Relaxed structures from a DFT study of interstitial Cl in amorphous In-Zn oxide (In:Zn = 2:1)

They can include metastable forms and reference structures, such as a clean host or a free molecule. Learned potentials proposed many of the starting structures, and made any amorphous part.

A periodic cell (ClIn48O96Zn24, charge -1), relaxed in r2SCAN:
169
Lattice="13.0111 0 0 0 13.0111 0 0 0 13.0111" pbc="T T T"
O 4.926 6.18 0.123
O 8.204 6.513 0.243
In 12.112 8.115 0.151
In 1.946 9.576 0.198
Zn 1.658 6.303 0.268
O 7.914 2.745 0.418
O 5.651 8.919 0.407
O 4.146 3.526 0.652
In 11.92 4.054 0.681
O 11.072 1.992 0.793
In 2.063 12.716 0.771
In 2.049 3.015 0.923
O 12.726 6.05 0.923
O 6.72 11.386 1.028
Zn 6.011 2.966 1.136
O 2.711 7.874 1.118
O 10.671 11.149 1.228
O 0.065 12.561 1.28
Zn 6.606 0.223 1.358
In 6.446 7.107 1.395
O 3.159 11.049 1.361
O 9.952 4.529 1.462
O 0.341 9.411 1.533
In 9.248 9.541 1.548
Zn 5.063 10.446 1.453
O 10.747 8.088 1.705
O 6.42 4.868 1.839
O 2.184 5.061 1.781
In 9.303 2.466 1.97
In 9.521 6.468 1.984
O 2.446 1.303 2.08
In 4.227 5.25 2.121
O 0.261 3.214 2.289
O 8.327 0.615 2.468
In 12.355 1.278 2.461
Zn 9.604 12.256 2.484
O 8.02 7.928 2.612
In 12.373 10.932 2.647
O 5.898 1.548 2.67
Zn 0.468 5.391 2.74
Zn 1.582 8.299 2.691
O 4.97 7.069 2.93
In 3.975 1.809 3.371
O 5.144 10.319 3.384
O 9.012 10.568 3.359
Zn 3.016 11.188 3.35
O 11.267 12.586 3.446
O 10.682 2.25 3.631
O 8.224 3.374 3.71
Zn 6.614 4.539 3.701
O 4.649 3.878 3.831
O 0.71 7.047 3.831
O 1.044 11.693 3.87
O 2.577 9.36 3.971
In 7.108 10.456 3.959
O 9.838 6.197 4.053
O 12.087 9.381 4.247
O 3.725 12.842 4.232
In 7.374 1.445 4.319
O 12.165 4.905 4.272
In 4.56 8.538 4.354
In 10.181 4.097 4.526
O 12.947 1.366 4.626
Zn 8.232 7.38 4.625
In 11.699 7.157 4.658
O 2.54 2.283 4.853
In 0.598 3.393 4.867
O 7.012 5.839 5.116
O 6.776 12.242 5.063
In 1.708 0.373 5.216
In 10.869 0.658 5.156
O 6.898 8.74 5.21
O 2.113 4.823 5.271
In 0.973 10.177 5.31
Zn 10.679 9.885 5.515
In 1.849 6.79 5.638
O 8.883 1.058 5.77
In 4.7 11.99 5.849
O 6.351 2.521 5.862
In 3.881 3.732 5.851
O 3.924 7.247 5.852
O 9.96 8.062 5.939
O 4.668 9.976 6.24
O 10.019 11.512 6.204
O 2.435 11.637 6.275
O 9.489 3.807 6.47
In 7.435 4.295 6.503
Zn 5.755 6.657 6.51
O 12.764 6.843 6.554
O 1.635 8.678 6.554
In 8.145 12.279 6.733
O 12.574 3.468 6.76
O 12.399 10.225 6.817
Zn 6.396 9.349 7.014
O 5.155 4.879 7.14
O 11.226 0.694 7.234
O 1.336 0.935 7.295
O 3.998 2.291 7.401
Zn 12.992 8.528 7.621
In 3.446 8.846 7.598
O 5.55 12.799 7.561
In 9.413 7.149 7.736
In 12.563 5.205 7.821
O 7.626 6.107 7.796
In 5.914 1.863 7.903
In 9.442 2.15 7.859
O 7.356 10.688 7.95
In 11.411 11.694 7.907
In 12.654 1.902 8.139
Cl 2.11 4.389 8.142
O 5.395 8.042 8.072
In 2.038 12.146 8.234
O 7.508 3.221 8.424
O 8.371 0.407 8.489
Zn 4.061 5.76 8.494
O 10.716 5.775 8.493
O 2.678 7.114 8.559
Zn 2.649 1.941 8.657
O 2.546 10.246 9.024
O 0.147 12.019 9.148
O 10.953 2.503 9.326
O 9.479 8.381 9.417
Zn 8.418 9.988 9.433
In 6.234 12.096 9.405
O 12.924 8.596 9.513
O 10.298 11.026 9.498
In 7.125 4.995 9.557
O 2.876 0.271 9.784
O 0.901 2.227 9.761
O 0.065 5.482 9.941
O 5.898 1.151 9.984
O 5.25 5.848 10.044
Zn 5.344 7.864 10.045
Zn 9.313 12.586 10.132
In 1.625 7.233 10.308
Zn 11.049 9.13 10.364
In 0.521 10.416 10.403
In 10.989 5.609 10.532
O 7.79 11.467 10.642
O 3.548 3.13 10.7
O 8.753 5.685 10.698
O 6.946 8.697 10.654
Zn 3.566 10.43 10.681
In 1.483 3.966 10.756
Zn 1.011 0.629 10.915
O 3.63 8.46 10.978
O 5.127 11.374 11.045
In 4.152 1.148 11.294
O 9.145 1.067 11.296
O 6.715 3.885 11.364
O 12.206 0.27 11.53
In 7.254 1.807 11.514
In 11.015 1.957 11.463
In 8.631 7.694 11.468
O 2.48 5.652 11.565
O 10.824 7.412 11.613
In 4.564 4.655 11.752
O 12.011 10.085 11.849
O 1.94 11.092 11.812
O 10.649 4.037 11.875
O 0.932 8.016 12.099
In 6.783 10.332 12.137
O 2.323 1.115 12.349
O 0.554 3.41 12.516
In 8.52 4.557 12.573
O 8.66 9.434 12.632
Zn 4.157 7.85 12.71
O 5.716 1.165 12.799
Zn 11.745 11.865 12.756

A periodic cell (ClIn48O96Zn24, charge -1), relaxed in HSE06:
169
Lattice="13.0111 0 0 0 13.0111 0 0 0 13.0111" pbc="T T T"
O 4.931 6.189 0.129
In 12.111 8.112 0.134
O 8.2 6.505 0.235
In 1.91 9.598 0.216
Zn 1.653 6.31 0.286
O 7.918 2.763 0.411
O 5.661 8.919 0.414
In 11.929 4.045 0.644
O 4.143 3.559 0.652
O 11.062 1.998 0.783
In 2.071 12.761 0.82
In 2.063 3.055 0.94
O 12.719 6.04 0.926
O 6.663 11.432 0.944
Zn 6.003 2.975 1.133
O 2.687 7.91 1.124
O 10.681 11.151 1.244
Zn 6.606 0.25 1.343
O 0.079 12.59 1.308
O 9.961 4.538 1.42
In 6.452 7.106 1.393
Zn 5.062 10.464 1.44
O 3.136 11.075 1.363
O 0.311 9.432 1.534
In 9.254 9.539 1.532
O 10.732 8.086 1.653
O 2.198 5.078 1.808
O 6.405 4.873 1.853
In 9.305 2.481 1.954
In 9.537 6.464 1.964
O 2.48 1.353 2.085
In 4.239 5.254 2.124
O 0.245 3.225 2.245
O 8.329 0.639 2.454
In 12.344 1.308 2.455
Zn 9.594 12.261 2.487
O 8.041 7.89 2.604
O 5.896 1.552 2.69
Zn 0.45 5.351 2.746
Zn 1.52 8.303 2.696
In 12.367 10.952 2.665
O 4.973 7.071 2.921
O 8.931 10.581 3.29
In 3.984 1.809 3.405
O 5.152 10.299 3.368
Zn 2.999 11.198 3.353
O 11.261 12.605 3.446
O 10.685 2.265 3.617
O 8.239 3.374 3.693
Zn 6.615 4.524 3.706
O 0.695 7.019 3.842
O 4.642 3.873 3.851
O 1.029 11.703 3.896
O 9.883 6.184 4.025
O 2.547 9.37 3.951
In 7.087 10.429 4.009
In 7.398 1.456 4.308
O 12.176 4.862 4.323
In 4.504 8.543 4.309
O 12.104 9.374 4.251
O 3.724 12.838 4.251
In 10.176 4.093 4.525
O 12.96 1.389 4.62
Zn 8.25 7.354 4.606
In 11.716 7.117 4.698
O 2.547 2.275 4.884
In 0.603 3.388 4.956
In 10.893 0.688 5.137
O 7.045 5.817 5.118
O 6.764 12.206 5.104
In 1.704 0.376 5.23
O 6.935 8.72 5.232
O 2.108 4.813 5.324
In 0.97 10.182 5.318
In 1.847 6.783 5.632
Zn 10.725 9.826 5.572
O 8.905 1.008 5.722
O 3.911 7.251 5.804
O 6.397 2.495 5.877
In 3.88 3.743 5.863
In 4.689 11.978 5.864
O 10.005 7.997 5.965
O 4.655 9.962 6.203
O 10.017 11.443 6.23
O 2.417 11.649 6.286
Zn 5.742 6.666 6.434
O 9.468 3.766 6.452
In 7.423 4.293 6.528
O 1.649 8.673 6.528
O 12.797 6.824 6.579
In 8.177 12.249 6.713
O 12.598 3.467 6.832
O 12.415 10.209 6.829
Zn 6.377 9.349 7.01
O 5.163 4.909 7.101
O 11.245 0.668 7.199
O 1.333 0.938 7.307
O 4.027 2.349 7.428
Zn 0.029 8.524 7.638
In 3.445 8.848 7.582
O 5.435 12.793 7.6
In 9.425 2.139 7.84
O 7.661 6.079 7.815
In 9.432 7.117 7.762
In 5.922 1.834 7.9
In 12.603 5.212 7.864
O 7.328 10.701 7.938
In 11.417 11.683 7.895
O 5.378 8.027 8.049
In 12.638 1.873 8.163
Cl 2.136 4.41 8.182
In 2.05 12.154 8.25
O 8.336 0.418 8.434
O 7.494 3.215 8.431
Zn 4.089 5.789 8.48
O 10.743 5.758 8.507
Zn 2.634 1.948 8.627
O 2.679 7.132 8.563
O 2.582 10.256 8.987
O 0.15 12.003 9.126
O 10.916 2.41 9.315
O 9.482 8.384 9.404
Zn 8.413 9.99 9.411
In 6.201 12.081 9.397
O 12.951 8.612 9.526
O 10.291 11.046 9.476
In 7.141 4.989 9.566
O 2.865 0.305 9.783
O 0.886 2.255 9.763
O 5.894 1.138 9.987
O 0.072 5.488 9.96
O 5.269 5.839 10.038
Zn 5.354 7.858 10.034
Zn 9.266 12.594 10.095
In 1.675 7.258 10.334
Zn 11.05 9.13 10.353
In 0.501 10.433 10.406
In 11 5.618 10.542
O 7.771 11.459 10.611
O 3.548 3.159 10.735
O 8.765 5.686 10.704
O 6.959 8.678 10.652
Zn 3.547 10.399 10.678
In 1.495 3.984 10.76
Zn 1.013 0.68 10.942
O 3.638 8.434 10.983
O 5.132 11.311 11.006
O 9.106 1.067 11.282
In 4.142 1.19 11.283
O 6.725 3.895 11.364
O 12.206 0.286 11.544
In 7.234 1.825 11.509
In 10.973 1.932 11.456
In 8.631 7.692 11.472
O 2.483 5.668 11.577
O 10.821 7.414 11.603
O 10.667 4.019 11.844
In 4.566 4.683 11.757
O 12.004 10.092 11.842
O 1.935 11.05 11.789
O 0.927 8.022 12.11
In 6.777 10.325 12.115
O 2.342 1.094 12.362
O 0.597 3.431 12.521
In 8.531 4.56 12.564
O 8.642 9.43 12.633
Zn 4.151 7.864 12.742
O 5.7 1.212 12.787
Zn 11.753 11.868 12.768
